Relaxed structures: In0.625Al0.375As/In0.3125Al0.1875Ga0.5As0.5Sb0.5 on In0.375Al0.625As(001)

Each layer is strained to the substrate's lattice, and an alloy is one quasirandom cell.

Bulk In0.625Al0.375As, strained in its (001) plane (In0.625Al0.375As), relaxed in r2SCAN+rVV10:
{"group": "Pm", "cell": {"a": 8.235, "b": 8.235, "c": 12.058, "beta": 90.0}, "sites": [["Al", "1a", 0.5036, 0, 0.058], ["Al", "1a", 0.5038, 0, 0.5669], ["Al", "1a", 0.9954, 0, 0.5665], ["Al", "1b", 0.5044, 0.5, 0.5674], ["Al", "2c", 0.7458, 0.2461, 0.8083], ["As", "1a", 0.2496, 0, 0.6727], ["As", "1a", 0.2632, 0, 0.178], ["As", "1a", 0.7366, 0, 0.1818], ["As", "1a", 0.7494, 0, 0.6876], ["As", "1b", 0.25, 0.5, 0.1877], ["As", "1b", 0.2626, 0.5, 0.6822], ["As", "1b", 0.7359, 0.5, 0.6969], ["As", "1b", 0.7502, 0.5, 0.1916], ["As", "2c", 0.5016, 0.25, 0.4546], ["As", "2c", 0.5123, 0.2367, 0.9351], ["As", "2c", 0.9883, 0.25, 0.9255], ["As", "2c", 0.999, 0.2366, 0.4451], ["In", "1a", 0.9967, 0, 0.0579], ["In", "1b", 0.5036, 0.5, 0.0579], ["In", "1b", 0.9945, 0.5, 0.567], ["In", "1b", 0.9966, 0.5, 0.0578], ["In", "2c", 0.2544, 0.2454, 0.8084], ["In", "2c", 0.2548, 0.2455, 0.3167], ["In", "2c", 0.7457, 0.2454, 0.3173]]}

Bulk In0.3125Al0.1875Ga0.5As0.5Sb0.5, strained in its (001) plane (3 Al, 8 As, 8 Ga, 5 In and 8 Sb atoms), relaxed in r2SCAN+rVV10:
32
Lattice="8.235 0 0 0 8.235 0 0 0 12.3957" pbc="T T T"
In 8.174 0.103 0.648
Ga 4.146 8.196 0.573
Ga 4.057 4.139 0.678
Ga 0.071 4.072 0.764
As 2.089 4.138 2.134
Sb 2.154 8.173 2.246
Sb 6.155 4.09 2.255
Sb 6.046 0.041 2.38
Ga 2.075 6.01 3.697
Ga 6.177 6.136 3.831
In 2.159 2.183 3.857
Al 6.038 2.117 3.997
Sb 0.04 6.037 5.346
Sb 4.094 6.056 5.356
As 4.156 2.205 5.524
Sb 8.18 2.155 5.508
In 4.071 0.055 6.967
Ga 4.139 4.088 7.068
In 0.087 8.159 7.091
Al 8.214 4.152 7.194
As 2.109 4.188 8.475
As 6.123 4.097 8.57
As 2.124 8.16 8.675
Sb 6.15 0.015 8.773
Ga 2.183 6.121 10.007
In 2.089 2.112 10.096
Ga 6.049 6.016 10.097
Al 6.144 2.23 10.203
Sb 0.017 6.064 11.492
As 8.169 2.235 11.575
As 4.098 6.116 11.575
As 4.18 2.1 11.681

A superlattice of the two layers (11 Al, 34 As, 13 Ga, 24 In and 14 Sb atoms), relaxed in r2SCAN:
96
Lattice="8.235 0 0 0 8.235 0 0 0 36.6878" pbc="T T T"
In 4.1 0.029 0.706
Al 4.113 4.06 0.747
In 0.002 4.141 0.808
In 0.038 8.196 0.791
As 2.183 4.104 2.238
As 6.049 4.124 2.211
As 6.162 8.216 2.291
As 2.093 0.004 2.361
In 6.143 2.08 3.817
In 6.12 6.145 3.84
In 2.101 2.094 3.898
In 2.123 6.134 3.88
As 8.206 2.166 5.384
As 8.216 6.063 5.366
As 4.158 2.056 5.503
As 4.146 6.175 5.524
Al 4.158 4.111 6.847
Al 8.191 4.12 6.828
In 8.182 8.228 6.831
Al 4.159 0.003 6.852
As 2.053 4.116 8.094
As 2.157 0.001 8.205
As 6.176 4.118 8.281
As 6.064 0 8.393
In 2.094 2.094 9.721
Al 6.146 2.091 9.713
In 2.094 6.142 9.72
Al 6.147 6.146 9.712
As 8.134 2.057 11.113
As 8.134 6.18 11.116
As 4.226 2.165 11.228
As 4.227 6.074 11.224
In 4.167 0 12.701
In 8.187 0.004 12.701
Al 4.151 4.123 12.681
In 8.199 4.116 12.693
As 2.169 4.128 14.098
As 6.058 4.113 14.175
As 2.058 8.233 14.216
As 6.178 0.007 14.339
In 2.108 2.098 15.736
In 6.127 2.122 15.836
In 2.088 6.144 15.759
In 6.147 6.116 15.814
As 0.034 2.205 17.296
As 0.013 6.066 17.327
As 4.08 2.067 17.444
As 4.104 6.164 17.416
In 8.208 0.035 18.723
Ga 0.069 4.119 18.798
Ga 4.051 4.13 18.8
Ga 4.112 8.218 18.767
As 2.064 4.161 20.212
Sb 6.173 4.079 20.321
Sb 2.124 8.165 20.399
Sb 6.079 0.051 20.463
Ga 2.067 5.996 21.802
In 2.125 2.208 21.932
Ga 6.174 6.133 21.886
Al 6.057 2.121 22.069
Sb 0.022 6.025 23.413
Sb 4.103 6.054 23.419
As 4.151 2.214 23.56
Sb 8.172 2.155 23.592
In 4.078 0.067 25.003
Ga 4.141 4.084 25.112
In 0.089 8.147 25.14
Al 8.208 4.153 25.251
As 2.106 4.19 26.502
As 6.122 4.093 26.599
As 2.13 8.157 26.703
Sb 6.152 0.016 26.807
Ga 2.18 6.117 28.026
In 2.084 2.114 28.107
Ga 6.055 6.009 28.11
Al 6.15 2.234 28.218
Sb 0.017 6.062 29.507
As 8.17 2.246 29.586
As 4.101 6.103 29.561
As 4.182 2.111 29.666
Ga 4.155 8.193 30.901
In 8.161 0.112 31.035
Ga 4.057 4.139 31.063
Ga 0.078 4.073 31.177
As 2.105 4.139 32.533
Sb 6.144 4.1 32.64
Sb 2.179 8.181 32.56
Sb 6.012 0.037 32.723
Ga 2.107 6.055 34.033
In 2.206 2.146 34.209
Ga 6.151 6.158 34.199
Al 5.993 2.102 34.334
Sb 0.062 6.155 35.629
Sb 8.169 2.059 35.74
Sb 4.078 6.055 35.741
As 4.166 2.172 35.92
